Relaxed structures: amorphous C85Si15 at 2.625 g/cm³

A learned potential made each cell by melting and quenching, and DFT then relaxed it at 0 K.

A cell of the glass, at a fixed density (C85Si15), relaxed in r2SCAN+rVV10:
100
Lattice="9.6988 0 0 0 9.6988 0 0 0 9.6988" pbc="T T T"
Si 6.463 3.007 0.003
C 2.24 3.474 0.016
C 6.785 7.576 0.035
C 0.356 8.997 0.039
C 8.305 5.028 0.091
C 5.323 5.669 0.106
C 1.491 2.113 0.161
C 3.748 3.65 0.241
C 9.033 6.362 0.448
C 4.694 2.521 0.623
C 0.84 6.634 0.616
C 1.263 7.923 0.574
C 2.86 0.079 0.92
C 1.474 4.324 1.021
C 7.267 4.413 0.96
C 0.491 2.25 1.285
C 6.207 5.512 1.329
C 2.4 8.524 1.26
C 9.426 9.614 1.333
C 1.646 5.708 1.374
C 6.72 6.97 1.446
Si 6.365 0.485 1.599
C 9.178 1.327 1.55
C 0.509 3.651 1.672
C 4.692 1.612 1.941
C 3.53 0.681 2.037
Si 8.478 7.017 2.112
C 7.813 1.643 2.172
C 9.054 8.763 2.379
Si 7.654 3.476 2.514
C 5.877 7.532 2.504
C 2.181 5.968 2.617
C 2.541 8.435 2.725
C 5.729 5.29 2.775
C 6.052 8.861 2.826
C 9.42 4.016 2.895
C 3.073 0.046 3.194
C 2.133 7.267 3.333
C 5.348 6.567 3.386
C 6.249 4.231 3.457
Si 2.704 4.518 3.735
C 8.812 9.251 3.731
Si 9.008 5.672 3.847
Si 4.782 1.895 3.945
C 0.289 3.113 3.901
Si 7.953 1.199 4.005
C 1.706 2.963 4.056
C 5.85 9.158 4.146
C 3.293 0.825 4.507
C 6.171 0.798 4.651
C 9.025 2.492 4.694
C 4.966 6.957 4.725
Si 0.866 7.198 4.658
C 2.105 1.765 4.771
C 6.029 4.079 4.899
C 9.305 8.625 4.876
C 5.253 8.283 5.066
C 4.984 3.215 5.238
C 3.102 5.432 5.292
C 7.942 5.617 5.458
C 4.171 6.202 5.706
C 1.393 1.224 5.829
C 6.9 4.687 5.804
C 3.339 9.668 5.804
C 5.767 0.647 6.138
C 8.872 9.005 6.174
C 4.725 9.137 6.222
C 1.118 6.339 6.273
C 2.094 0.089 6.416
Si 9.66 2.272 6.363
C 2.079 5.395 6.36
C 8.366 6.464 6.456
Si 7.454 0.363 6.906
Si 5.075 2.286 6.865
C 9.676 6.857 7.038
C 8.014 2.099 7.124
C 4.396 6.268 7.149
C 9.666 8.411 7.339
Si 7.162 3.72 7.379
C 1.311 9.184 7.539
C 2.559 4.765 7.563
C 5.026 8.611 7.63
C 0.743 3.142 7.825
C 8.468 6.267 7.892
C 5.174 7.211 7.851
C 3.784 5.28 8.01
C 1.858 3.852 8.282
C 8.173 4.931 8.44
C 8.931 8.573 8.747
C 5.277 9.481 8.7
C 7.778 9.601 8.724
Si 4.171 1.33 8.825
C 0.399 2.22 8.796
C 1.379 9.668 8.793
Si 8.327 1.699 8.904
C 5.716 6.782 9.083
C 8.284 7.25 9.101
C 4.288 4.835 9.295
C 2.372 0.855 9.46
C 6.528 9.167 9.584

A cell of the glass, at a fixed density (C85Si15), relaxed in r2SCAN+rVV10:
100
Lattice="9.6988 0 0 0 9.6988 0 0 0 9.6988" pbc="T T T"
C 9.442 0.436 0.078
C 2.961 1.635 0.305
Si 1.868 8.289 0.317
C 6.572 4.172 0.369
C 5.238 4.62 0.447
C 2.826 4.499 0.637
C 1.597 6.556 0.97
C 9.063 3.271 1.082
C 0.233 0.948 1.339
C 7.372 4.829 1.325
C 2.898 5.87 1.254
C 5.485 8.286 1.36
Si 2.051 0.558 1.478
C 5.22 5.573 1.511
C 5.686 1.003 1.59
C 8.708 4.613 1.562
C 4.066 6.403 1.742
C 0.039 2.334 1.818
C 6.324 9.465 1.774
Si 3.094 2.835 1.852
C 6.537 5.671 2.053
C 0.676 6.595 2.14
C 4.503 7.777 2.211
C 9.309 5.733 2.354
C 7.532 9.448 2.522
C 5.849 2.025 2.602
Si 9.361 9.297 2.556
C 2.216 1.548 3.04
C 4.555 2.565 3.012
C 0.689 7.786 3.102
C 7.092 6.231 3.212
C 7.808 0.885 3.32
C 8.45 6.386 3.338
C 6.995 2.009 3.401
Si 0.616 2.202 3.587
C 4.025 3.773 3.762
Si 3.799 8.594 3.804
C 2.023 7.944 3.926
C 9.144 0.814 4.034
Si 3.657 1.2 4.092
C 6.16 6.647 4.171
C 9.304 7.325 4.195
C 4.974 4.529 4.503
C 5.047 5.955 4.619
C 6.276 7.823 4.878
C 1.821 7.113 5.017
Si 6.979 2.619 5.099
C 0.91 3.236 5.075
C 8.729 8.469 5.102
C 0.487 6.615 5.17
C 9.467 0.113 5.322
Si 2.835 3.528 5.367
C 5.929 4.041 5.383
C 4.939 8.087 5.419
C 7.343 8.579 5.362
C 4.35 6.698 5.685
Si 0.625 4.944 5.827
C 2.854 6.545 5.845
C 3.511 1.824 5.921
C 6.301 1.267 6.232
C 0.487 0.875 6.276
C 0.195 2.384 6.292
C 8.39 2.923 6.389
C 2.434 5.123 6.359
C 6.707 9.465 6.44
C 5.403 8.714 6.742
C 4.786 1.392 6.797
Si 6.069 4.753 7.069
Si 2.184 1.025 7.161
C 7.263 2.046 7.217
C 9.162 4.209 7.168
C 4.859 6.266 7.168
C 4.388 9.656 7.169
C 0.514 3.253 7.581
C 7.444 5.819 7.658
Si 3.052 6.335 7.682
C 5.634 7.478 7.687
C 3.172 9.269 7.668
C 7.572 9.43 7.67
C 7.049 7.136 7.848
C 8.738 5.427 7.924
C 6.358 2.972 8.009
C 7.849 0.989 8.058
C 7.954 8.129 8.147
C 5.011 2.233 8.158
C 2.543 2.337 8.639
C 3.893 3.095 8.582
C 1.436 3.352 8.58
C 3.067 8.077 8.621
C 9.569 6.317 8.714
C 9.177 7.745 8.764
C 8.58 1.358 9.185
C 7.113 3.257 9.235
Si 4.88 8.307 9.282
C 1.603 4.514 9.442
C 0.187 8.792 9.435
C 4.048 4.123 9.523
C 0.996 5.772 9.483
Si 4.699 0.958 9.698
C 8.309 2.671 9.678

A cell of the glass, at a fixed density (C85Si15), relaxed in r2SCAN+rVV10:
100
Lattice="9.6988 0 0 0 9.6988 0 0 0 9.6988" pbc="T T T"
C 1.964 7.548 0.035
C 8.039 8.71 0.213
C 9.16 7.896 0.331
C 0.47 2.004 0.399
C 6.058 2.277 0.413
C 4.668 0.305 0.451
C 7.629 2.585 0.624
Si 6.296 6.107 0.643
C 2.778 2.453 0.696
C 2.585 6.387 0.663
C 8.824 1.476 0.768
C 4.996 3.517 0.826
Si 1.147 5.199 0.82
C 3.737 9.052 0.866
C 1.678 1.668 1.11
C 5.51 1.098 1.364
C 7.266 8.788 1.51
C 9.148 7.295 1.598
C 3.813 2.853 1.677
C 5.688 4.651 1.776
C 7.625 3.07 2
C 0.065 6.147 2.001
C 6.692 7.402 2.012
C 6.443 0.189 2.137
C 1.779 0.863 2.348
C 9.049 1.228 2.288
C 3.416 8.824 2.25
C 4.414 1.647 2.362
C 1.637 4.102 2.414
Si 3.175 6.822 2.42
C 8.102 7.877 2.368
C 2.964 3.78 2.629
C 6.78 3.952 2.568
C 4.685 5.445 2.701
C 0.509 0.503 2.948
C 3.222 0.522 2.913
C 8.377 2.235 2.919
C 9.485 5.501 3.215
C 6.034 7.485 3.318
C 6.18 0.154 3.479
C 0.629 4.433 3.466
C 3.757 4.608 3.617
C 5.147 6.525 3.641
C 0.207 9.365 4.044
Si 5.153 1.577 4.066
C 7.006 3.87 4.056
Si 8.341 8.401 4.089
C 8.325 2.874 4.279
C 3.019 5.79 4.27
C 8.554 5.842 4.332
C 6.47 8.62 4.255
C 3.515 0.786 4.415
C 0.074 3.488 4.465
C 7.442 5.117 4.734
C 4.206 6.642 4.741
C 5.751 3.229 4.801
C 4.359 3.845 4.767
C 1.013 8.678 5.062
C 2.009 5.376 5.249
C 8.899 7.016 5.197
C 0.869 3.008 5.463
C 0.604 7.405 5.488
C 2.945 0.632 5.624
C 3.522 3.513 5.79
C 2.078 3.987 5.919
C 4.343 7.398 5.869
C 6.888 5.34 6.013
Si 5.925 8.422 6.087
C 1.787 9.511 6.067
Si 8.103 2.226 6.173
C 1.415 6.332 6.186
C 0.275 1.956 6.284
Si 6.265 3.752 6.588
C 0.648 0.711 6.683
Si 7.612 6.856 6.717
C 3.615 1.294 6.764
C 4.01 2.603 6.828
Si 3.063 7.039 7.1
Si 6.638 0.808 7.318
C 2.035 8.613 7.287
C 1.601 4.325 7.357
C 1.007 5.55 7.456
C 9.682 9.617 7.706
C 4.954 3.143 7.924
C 0.696 8.477 7.936
C 3.716 0.527 7.963
C 2.852 9.231 8.298
C 1.67 3.473 8.533
C 5.601 1.931 8.638
Si 8.366 3.396 8.705
Si 8.129 5.735 8.737
C 0.356 6.006 8.739
Si 8.314 0.398 8.814
C 4.638 0.875 8.907
C 0.458 2.975 9.091
C 4.228 3.945 9.129
C 0.58 7.522 9.07
Si 4.049 5.918 9.152
C 2.853 3.26 9.272
C 2.823 8.63 9.562

A cell of the glass, at a fixed density (C85Si15), relaxed in r2SCAN+rVV10:
100
Lattice="9.6988 0 0 0 9.6988 0 0 0 9.6988" pbc="T T T"
C 1.541 3.169 0.043
C 6.738 1.991 0.143
C 0.384 6.403 0.058
C 6.132 6.89 0.07
C 7.623 7.171 0.114
C 0.185 0.667 0.163
Si 4.639 3.534 0.227
C 1.782 5.79 0.29
C 0.603 7.973 0.257
Si 5.106 8.202 0.792
C 8.075 8.459 0.882
Si 8.711 3.339 1.164
Si 6.015 5.365 1.215
Si 8.505 5.715 1.204
C 3.404 7.59 1.184
C 3.381 0.502 1.374
C 0.439 1.335 1.357
C 0.904 2.76 1.361
C 6.71 1.497 1.505
C 3.711 2.946 1.785
C 2.981 8.953 1.845
Si 2.699 5.903 1.931
Si 6.712 9.33 1.882
Si 9.694 8.4 2.034
C 3.247 1.71 2.207
C 7.775 2.195 2.402
C 0.125 0.597 2.624
C 3.064 4.048 2.622
C 1.602 3.259 2.869
Si 6.013 2.396 3.017
C 2.328 8.946 3.192
C 1.226 7.876 3.346
C 8.523 1.263 3.358
Si 5.558 5.859 3.437
C 1.831 6.471 3.449
C 2.225 1.877 3.482
C 1.419 0.554 3.559
C 5.548 4.005 3.782
C 0.643 4.059 3.784
C 3.906 4.262 3.984
C 0.782 5.461 3.964
Si 7.159 9.607 4.178
C 9.148 3.443 4.419
C 8.123 5.658 4.441
C 3.254 8.436 4.366
C 8.031 4.28 4.52
C 6.907 6.46 4.55
C 2.952 6.828 4.458
C 6.067 1.358 4.637
C 4.02 5.785 4.632
C 9.396 6.186 4.563
C 8.703 2.008 4.713
C 0.938 8.239 4.822
C 0.835 0.073 4.899
C 2.61 2.314 4.943
C 7.092 7.854 4.852
C 6.701 3.806 5.008
C 3.394 3.45 5.074
C 9.467 7.452 5.125
C 4.185 9.246 5.281
C 5.041 0.658 5.427
C 7.067 2.325 5.426
C 2.266 7.807 5.383
C 8.321 8.203 5.406
C 9.369 0.843 5.51
C 8.3 9.578 5.989
Si 6.267 5.415 6.1
C 1.018 0.776 6.221
C 1.981 1.889 6.158
C 4.355 5.417 6.153
C 3.708 4.073 6.27
C 3.708 9.002 6.634
C 2.631 8.201 6.739
C 5.021 1.001 6.864
C 7.009 2.337 6.98
C 2.274 2.536 7.388
C 3.182 3.586 7.44
C 0.831 0.039 7.542
C 8.96 3.803 7.499
C 4.187 0.195 7.606
C 5.842 1.888 7.572
C 6.891 6.308 7.619
C 1.737 8.554 7.832
Si 8.741 8.896 7.75
C 7.973 2.901 7.899
C 9.428 4.892 7.881
Si 3.979 6.098 8.031
C 8.129 6.964 8.31
C 5.79 6.423 8.437
C 9.366 6.098 8.518
C 1.608 2.203 8.638
C 0.873 1.027 8.683
C 3.381 4.382 8.659
C 5.531 1.926 9.043
C 1.787 8.004 9.05
C 7.869 2.643 9.325
Si 4.385 0.421 9.414
C 2.752 6.975 9.449
C 2.107 4.44 9.451
C 9.144 9.058 9.657

A cell of the glass, at a fixed density (C85Si15), relaxed in r2SCAN+rVV10:
100
Lattice="9.6988 0 0 0 9.6988 0 0 0 9.6988" pbc="T T T"
C 7.04 2.76 -0.001
C 0.894 6.416 0.027
C 2.366 2.512 0.121
C 8.221 8.701 0.072
C 0.753 7.712 0.271
Si 6.546 0.052 0.406
C 0.004 4.228 0.536
C 3.697 2.744 0.564
C 6.183 4.883 0.561
C 9.408 5.662 0.616
C 5.387 6.034 0.691
C 1.587 1.509 0.763
C 1.739 0.023 0.979
C 9.341 8.333 1.052
C 0.422 1.984 1.289
C 7.274 3.014 1.361
C 3.824 8.348 1.445
C 0.176 3.37 1.55
C 6.723 4.292 1.692
C 0.419 9.427 1.744
C 9.374 0.943 1.857
C 4.171 2.571 1.858
C 2.866 9.231 1.895
C 9.057 6.158 2.009
C 5.333 6.515 2.041
Si 5.624 1.469 2.145
C 8.798 7.506 2.115
C 4.529 7.565 2.406
C 8.219 0.972 2.562
C 7.432 2.189 2.556
C 6.467 4.646 3.055
Si 0.498 3.997 3.205
C 9.096 5.414 3.17
C 5.723 5.792 3.239
C 8.347 8.17 3.289
C 2.604 9.326 3.349
Si 3.306 3.007 3.439
C 7.875 9.551 3.416
C 2.241 4.523 3.572
Si 0.745 8.822 3.56
C 4.344 7.501 3.834
Si 7.117 3.264 4.123
Si 2.116 1.252 4.327
Si 5.687 1.435 4.422
C 8.691 6.006 4.377
C 5.079 6.42 4.405
C 8.212 7.322 4.411
C 3.38 8.454 4.405
C 6.974 0.117 4.457
C 2.236 5.504 4.524
C 9.683 2.994 4.669
Si 1.861 7.34 4.931
C 0.506 1.795 5.108
C 8.627 3.708 5.441
C 8.646 5.205 5.536
C 6.804 8.934 5.515
Si 4.325 9.65 5.512
C 7.626 7.808 5.565
Si 4.036 2.725 5.762
C 2.718 5.455 5.894
C 3.004 1.15 5.97
Si 5.096 5.692 6.235
C 0.121 1.222 6.392
C 3.635 4.439 6.452
C 5.779 9.061 6.511
C 2.294 6.614 6.571
C 8.358 5.854 6.749
C 7.72 7.104 6.738
C 8.373 3.174 6.851
C 2.351 0.493 7.069
C 8.712 1.732 7.083
C 0.975 0.385 7.205
Si 6.792 4.286 7.395
Si 5.473 1.624 7.618
C 6.02 8.469 7.791
C 7.112 7.62 7.906
C 9.064 3.964 7.955
C 3.674 4.648 7.993
C 2.741 6.875 7.983
C 3.213 9.53 7.99
C 8.357 5.233 8.071
C 4.135 6.137 8.125
C 8.222 1.03 8.19
C 4.409 0.33 8.357
C 0.534 9.449 8.394
C 2.323 4.632 8.612
C 2.839 8.285 8.718
C 8.891 9.593 8.72
C 1.882 5.907 8.831
C 6.998 1.48 8.911
Si 4.652 3.32 8.852
C 0.234 3.615 8.933
C 1.694 3.387 8.973
C 5.213 8.959 9.01
C 7.85 7.369 9.108
C 6.336 3.941 9.173
C 8.401 6.117 9.233
C 4.595 6.631 9.422
C 1.539 8.776 9.382
C 4.08 8.023 9.67
